Relaxed crystal structures

La4C2I5 (C2/m), relaxed in r2SCAN+rVV10:
{"group": "C2/m", "cell": {"a": 20.175, "b": 4.104, "c": 8.901, "beta": 104.05}, "sites": [["La", "4i", 0.0006, 0.5, 0.1929], ["La", "4i", 0.1544, 0, 0.0869], ["C", "4i", 0.0358, 0, 0.0194], ["I", "2c", 0, 0, 0.5], ["I", "4i", 0.1646, 0.5, 0.3679], ["I", "4i", 0.1667, 0.5, 0.8095]]}

La4C2Cl5 (Immm), relaxed in r2SCAN+rVV10:
{"group": "Immm", "cell": {"a": 3.934, "b": 7.928, "c": 17.284}, "sites": [["La", "4g", 0, 0.286, 0], ["La", "4i", 0, 0, 0.3256], ["C", "4i", 0, 0, 0.4588], ["Cl", "2b", 0, 0.5, 0.5], ["Cl", "8l", 0, 0.2228, 0.1681]]}

La6C2Cl7 (C2/m), relaxed in r2SCAN+rVV10:
{"group": "C2/m", "cell": {"a": 21.177, "b": 3.961, "c": 12.235, "beta": 127.87}, "sites": [["La", "4i", 0.1734, 0, 0.8453], ["La", "4i", 0.2866, 0, 0.3688], ["La", "4i", 0.3744, 0, 0.9442], ["C", "4i", 0.2234, 0, 0.1177], ["Cl", "2a", 0, 0, 0], ["Cl", "4i", 0.0946, 0, 0.5434], ["Cl", "4i", 0.3274, 0, 0.6612], ["Cl", "4i", 0.4527, 0, 0.2322]]}

YNiBC (P4/nmm), relaxed in r2SCAN+rVV10:
{"group": "P4/nmm", "origin": 2, "cell": {"a": 3.566, "c": 7.519}, "sites": [["Y", "2c", 0.25, 0.25, 0.166], ["Ni", "2b", 0.75, 0.25, 0.5], ["B", "2c", 0.25, 0.25, 0.6438], ["C", "2c", 0.25, 0.25, 0.8423]]}

ScNiBC (P4/nmm), relaxed in r2SCAN+rVV10:
{"group": "P4/nmm", "origin": 2, "cell": {"a": 3.364, "c": 7.462}, "sites": [["Sc", "2c", 0.25, 0.25, 0.1525], ["Ni", "2b", 0.75, 0.25, 0.5], ["B", "2c", 0.25, 0.25, 0.656], ["C", "2c", 0.25, 0.25, 0.8549]]}

Sc3Ni4B4C3 (I4/mmm), no spin, relaxed in r2SCAN+rVV10:
{"group": "I4/mmm", "cell": {"a": 3.356, "c": 25.543}, "sites": [["Sc", "2a", 0, 0, 0], ["Sc", "4e", 0, 0, 0.2947], ["Ni", "8g", 0, 0.5, 0.1029], ["B", "4e", 0, 0, 0.4419], ["B", "4e", 0, 0, 0.1499], ["C", "2b", 0, 0, 0.5], ["C", "4e", 0, 0, 0.2077]]}

YPdBC (P4/nmm), relaxed in r2SCAN+rVV10:
{"group": "P4/nmm", "origin": 2, "cell": {"a": 3.728, "c": 7.752}, "sites": [["Y", "2c", 0.25, 0.25, 0.1595], ["Pd", "2b", 0.75, 0.25, 0.5], ["B", "2c", 0.25, 0.25, 0.6616], ["C", "2c", 0.25, 0.25, 0.8511]]}

Y2Rh3B3C2 (P4/nmm), relaxed in r2SCAN+rVV10:
{"group": "P4/nmm", "origin": 2, "cell": {"a": 3.728, "c": 18.096}, "sites": [["Y", "2c", 0.25, 0.25, 0.0687], ["Y", "2c", 0.25, 0.25, 0.6453], ["Rh", "4f", 0.75, 0.25, 0.2114], ["Rh", "2b", 0.75, 0.25, 0.5], ["B", "2c", 0.25, 0.25, 0.8539], ["B", "2c", 0.25, 0.25, 0.2739], ["B", "2c", 0.25, 0.25, 0.4387], ["C", "2c", 0.25, 0.25, 0.9366], ["C", "2c", 0.25, 0.25, 0.3563]]}

Ca3Pd4B4C3 (I4/mmm), relaxed in r2SCAN+rVV10:
{"group": "I4/mmm", "cell": {"a": 3.797, "c": 26.283}, "sites": [["Ca", "2a", 0, 0, 0], ["Ca", "4e", 0, 0, 0.2967], ["Pd", "8g", 0, 0.5, 0.0998], ["B", "4e", 0, 0, 0.4447], ["B", "4e", 0, 0, 0.1455], ["C", "2b", 0, 0, 0.5], ["C", "4e", 0, 0, 0.1998]]}
